Relaxed surfaces of Hf (P63/mmc)

Miller indices refer to the conventional cell with roughly a = 3.2 Å, c = 5.0 Å. A slab's termination, or an adsorbate's site, needn't be the most stable one. Unless it was free, the lattice is the bulk crystal's, which may come from another functional.

A (0001) slab (Hf4), relaxed in r2SCAN:
4
Lattice="3.1982 0 0 -1.5991 2.7697 0 0 0 22.5709" pbc="T T F"
Hf 1.599 0.923 7.602
Hf 0 1.846 9.955
Hf 1.599 0.923 12.616
Hf 0 1.846 14.969

A (0001) slab with N added as an adsorbate (Hf16N), relaxed in r2SCAN with the first 8 atoms held:
17
Lattice="6.3964 0 0 -3.1982 5.5394 0 0 0 22.5709" pbc="T T F"
Hf 1.599 0.923 6.352
Hf 4.797 0.923 6.352
Hf 0 3.693 6.352
Hf 3.198 3.693 6.352
Hf 0 1.846 8.705
Hf 3.198 1.846 8.705
Hf -1.599 4.616 8.705
Hf 1.599 4.616 8.705
Hf 1.58 0.912 11.339
Hf 4.816 0.912 11.339
Hf 3.198 3.715 11.339
Hf 0 3.693 11.355
Hf 3.197 1.846 13.657
Hf 0 1.811 13.847
Hf -1.63 4.634 13.847
Hf 1.629 4.633 13.847
N 6.396 0 14.742

A (0001) slab with N added as an adsorbate (Hf16N), relaxed in r2SCAN with the first 8 atoms held:
17
Lattice="6.3964 0 0 -3.1982 5.5394 0 0 0 22.5709" pbc="T T F"
Hf 1.599 0.923 6.352
Hf 4.797 0.923 6.352
Hf 0 3.693 6.352
Hf 3.198 3.693 6.352
Hf 0 1.846 8.705
Hf 3.198 1.846 8.705
Hf -1.599 4.616 8.705
Hf 1.599 4.616 8.705
Hf 1.563 0.902 11.33
Hf 4.833 0.902 11.33
Hf 3.198 3.734 11.33
Hf 0 3.693 11.41
Hf 3.198 1.846 13.586
Hf 0 1.739 13.855
Hf -1.692 4.67 13.855
Hf 1.692 4.67 13.855
N 0 3.693 14.298

A (0001) slab with O added as an adsorbate (Hf16O), relaxed in r2SCAN with the first 8 atoms held:
17
Lattice="6.3964 0 0 -3.1982 5.5394 0 0 0 22.5709" pbc="T T F"
Hf 1.599 0.923 6.352
Hf 4.797 0.923 6.352
Hf 0 3.693 6.352
Hf 3.198 3.693 6.352
Hf 0 1.846 8.705
Hf 3.198 1.846 8.705
Hf -1.599 4.616 8.705
Hf 1.599 4.616 8.705
Hf 4.797 0.95 11.347
Hf -0.023 3.68 11.347
Hf 3.221 3.68 11.347
Hf 1.599 0.923 11.367
Hf 1.599 4.616 13.643
Hf -0.025 1.861 13.813
Hf 3.223 1.861 13.813
Hf -1.599 4.588 13.813
O -1.599 2.77 14.769

A (0001) slab with O added as an adsorbate (Hf16O), relaxed in r2SCAN with the first 8 atoms held:
17
Lattice="6.3964 0 0 -3.1982 5.5394 0 0 0 22.5709" pbc="T T F"
Hf 1.599 0.923 6.352
Hf 4.797 0.923 6.352
Hf 0 3.693 6.352
Hf 3.198 3.693 6.352
Hf 0 1.846 8.705
Hf 3.198 1.846 8.705
Hf -1.599 4.616 8.705
Hf 1.599 4.616 8.705
Hf 0 3.693 11.274
Hf 1.558 0.9 11.357
Hf 4.838 0.9 11.357
Hf 3.198 3.74 11.357
Hf 3.198 1.846 13.607
Hf 0 1.799 13.877
Hf -1.64 4.64 13.877
Hf 1.64 4.64 13.877
O 0 3.693 14.705

A (10-11) slab (Hf8), relaxed in r2SCAN:
8
Lattice="3.1982 0 0 1.5991 5.7573 0 0 0 22.6891" pbc="T T F"
Hf 3.198 2.415 7.595
Hf 1.599 5.006 7.992
Hf 1.599 1.14 9.91
Hf 3.198 3.779 10.306
Hf 1.599 5.498 12.383
Hf 1.599 2.38 12.779
Hf 3.198 4.271 14.697
Hf 3.198 1.105 15.094

A (10-11) slab with N added as an adsorbate (Hf24N), relaxed in r2SCAN with the first 12 atoms held:
25
Lattice="4.7973 5.7573 0 -4.7973 5.7573 0 0 0 22.6891" pbc="T T F"
Hf 0 2.415 6.345
Hf -1.599 8.172 6.345
Hf 1.599 8.172 6.345
Hf -1.599 5.006 6.742
Hf 1.599 5.006 6.742
Hf 0 10.763 6.742
Hf -3.198 6.898 8.66
Hf 0 6.898 8.66
Hf 3.198 6.898 8.66
Hf 0 3.779 9.056
Hf -1.599 9.537 9.056
Hf 1.599 9.537 9.056
Hf -1.599 5.533 11.12
Hf 1.608 5.519 11.137
Hf -0.009 11.277 11.138
Hf -1.599 2.415 11.511
Hf 1.597 2.391 11.527
Hf 0.002 8.148 11.527
Hf -3.132 4.22 13.49
Hf -0.066 4.22 13.489
Hf 3.198 4.269 13.457
Hf -1.599 6.866 13.83
Hf -0.023 1.137 13.87
N -1.599 2.66 13.872
Hf 1.623 6.894 13.87

A (10-11) slab with N added as an adsorbate (Hf24N), relaxed in r2SCAN with the first 12 atoms held:
25
Lattice="4.7973 5.7573 0 -4.7973 5.7573 0 0 0 22.6891" pbc="T T F"
Hf 0 2.415 6.345
Hf -1.599 8.172 6.345
Hf 1.599 8.172 6.345
Hf -1.599 5.006 6.742
Hf 1.599 5.006 6.742
Hf 0 10.763 6.742
Hf -3.198 6.898 8.66
Hf 0 6.898 8.66
Hf 3.198 6.898 8.66
Hf 0 3.779 9.056
Hf -1.599 9.537 9.056
Hf 1.599 9.537 9.056
Hf -1.599 5.517 11.102
Hf 1.596 5.484 11.144
Hf 0.003 11.241 11.144
Hf -1.599 2.395 11.513
Hf 1.606 2.402 11.522
Hf -0.007 8.159 11.522
Hf -3.12 4.257 13.375
Hf -0.078 4.257 13.375
Hf 3.198 4.247 13.551
Hf 0.003 1.12 13.926
Hf -1.599 6.809 13.864
Hf 1.596 6.877 13.925
N 3.198 5.942 14.708

A (10-11) slab with O added as an adsorbate (Hf24O), relaxed in r2SCAN with the first 12 atoms held:
25
Lattice="4.7973 5.7573 0 -4.7973 5.7573 0 0 0 22.6891" pbc="T T F"
Hf 0 2.415 6.345
Hf -1.599 8.172 6.345
Hf 1.599 8.172 6.345
Hf -1.599 5.006 6.742
Hf 1.599 5.006 6.742
Hf 0 10.763 6.742
Hf -3.198 6.898 8.66
Hf 0 6.898 8.66
Hf 3.198 6.898 8.66
Hf 0 3.779 9.056
Hf -1.599 9.537 9.056
Hf 1.599 9.537 9.056
Hf -1.599 5.507 11.115
Hf 1.601 5.483 11.154
Hf -0.002 11.24 11.154
Hf -1.6 2.389 11.526
Hf 1.61 2.398 11.514
Hf -0.011 8.155 11.514
Hf -3.146 4.26 13.389
Hf -0.053 4.26 13.389
Hf 3.198 4.243 13.518
Hf 0.013 1.131 13.884
Hf -1.6 6.835 13.864
Hf 1.585 6.888 13.884
O 3.197 5.989 14.722

A (10-11) slab with O added as an adsorbate (Hf24O), relaxed in r2SCAN with the first 12 atoms held:
25
Lattice="4.7973 5.7573 0 -4.7973 5.7573 0 0 0 22.6891" pbc="T T F"
Hf 0 2.415 6.345
Hf -1.599 8.172 6.345
Hf 1.599 8.172 6.345
Hf -1.599 5.006 6.742
Hf 1.599 5.006 6.742
Hf 0 10.763 6.742
Hf -3.198 6.898 8.66
Hf 0 6.898 8.66
Hf 3.198 6.898 8.66
Hf 0 3.779 9.056
Hf -1.599 9.537 9.056
Hf 1.599 9.537 9.056
Hf -1.599 5.524 11.134
Hf 1.609 5.52 11.142
Hf -0.01 11.277 11.142
Hf -1.599 2.407 11.507
Hf 1.59 2.395 11.531
Hf 0.009 8.152 11.531
Hf -3.167 4.244 13.476
Hf -0.032 4.244 13.476
Hf 3.198 4.286 13.462
Hf -1.599 6.864 13.841
Hf 0.009 1.125 13.855
O -1.599 2.665 13.919
Hf 1.591 6.882 13.855

A (11-20) slab (Hf12), relaxed in r2SCAN:
12
Lattice="5.0473 0 0 0 5.5394 0 0 0 22.9955" pbc="T T F"
Hf 3.785 1.06 7.635
Hf 1.262 4.479 7.635
Hf 1.262 1.879 9.127
Hf 3.785 3.66 9.127
Hf 3.785 0.939 10.695
Hf 1.262 4.6 10.695
Hf 1.262 1.831 12.3
Hf 3.785 3.709 12.3
Hf 3.785 0.89 13.869
Hf 1.262 4.649 13.869
Hf 1.262 1.709 15.36
Hf 3.785 3.83 15.36

A (11-20) slab with N added as an adsorbate (Hf24N), relaxed in r2SCAN with the first 12 atoms held:
25
Lattice="5.0473 5.5394 0 -5.0473 5.5394 0 0 0 22.9955" pbc="T T F"
Hf -3.785 4.479 6.385
Hf 1.262 4.479 6.385
Hf -1.262 6.6 6.385
Hf 3.785 6.6 6.385
Hf 1.262 1.879 7.877
Hf -1.262 3.66 7.877
Hf 1.262 7.419 7.877
Hf -1.262 9.2 7.877
Hf -3.785 4.6 9.445
Hf 1.262 4.6 9.445
Hf -1.262 6.478 9.445
Hf 3.785 6.478 9.445
Hf -1.262 9.222 11.014
Hf 1.26 1.823 11.069
Hf -1.262 3.728 11.067
Hf 1.264 7.363 11.069
Hf -3.789 4.618 12.638
Hf 1.266 4.618 12.638
Hf 3.785 6.372 12.58
Hf -1.262 6.541 12.638
Hf -1.262 9.342 14.106
Hf 1.021 1.717 14.183
Hf -1.262 3.939 14.184
Hf 1.503 7.256 14.183
N -1.262 1.927 14.453

A (11-20) slab with O added as an adsorbate (Hf24O), relaxed in r2SCAN with the first 12 atoms held:
25
Lattice="5.0473 5.5394 0 -5.0473 5.5394 0 0 0 22.9955" pbc="T T F"
Hf -3.785 4.479 6.385
Hf 1.262 4.479 6.385
Hf -1.262 6.6 6.385
Hf 3.785 6.6 6.385
Hf 1.262 1.879 7.877
Hf -1.262 3.66 7.877
Hf 1.262 7.419 7.877
Hf -1.262 9.2 7.877
Hf -3.785 4.6 9.445
Hf 1.262 4.6 9.445
Hf -1.262 6.478 9.445
Hf 3.785 6.478 9.445
Hf -1.264 9.262 11.019
Hf 1.258 1.819 11.065
Hf -1.266 3.689 11.075
Hf 1.271 7.359 11.059
Hf -1.279 6.447 12.525
Hf 1.286 4.655 12.619
Hf -3.79 4.619 12.653
Hf 3.783 6.469 12.738
Hf 1.042 7.214 14.142
Hf -1.261 9.269 14.063
Hf 1.28 1.712 14.158
Hf -1.166 3.948 14.152
O -0.741 2.024 14.574

A (11-20) slab with O added as an adsorbate (Hf24O), relaxed in r2SCAN with the first 12 atoms held:
25
Lattice="5.0473 5.5394 0 -5.0473 5.5394 0 0 0 22.9955" pbc="T T F"
Hf -3.785 4.479 6.385
Hf 1.262 4.479 6.385
Hf -1.262 6.6 6.385
Hf 3.785 6.6 6.385
Hf 1.262 1.879 7.877
Hf -1.262 3.66 7.877
Hf 1.262 7.419 7.877
Hf -1.262 9.2 7.877
Hf -3.785 4.6 9.445
Hf 1.262 4.6 9.445
Hf -1.262 6.478 9.445
Hf 3.785 6.478 9.445
Hf -1.262 9.244 11.014
Hf 1.255 1.818 11.068
Hf -1.262 3.709 11.072
Hf 1.269 7.358 11.068
Hf -3.791 4.633 12.65
Hf 1.267 4.633 12.65
Hf -1.262 6.488 12.592
Hf 3.785 6.401 12.653
Hf 1.208 1.705 14.149
Hf 1.315 7.245 14.149
Hf -1.262 9.249 14.08
Hf -1.262 3.933 14.151
O -1.262 1.961 14.503
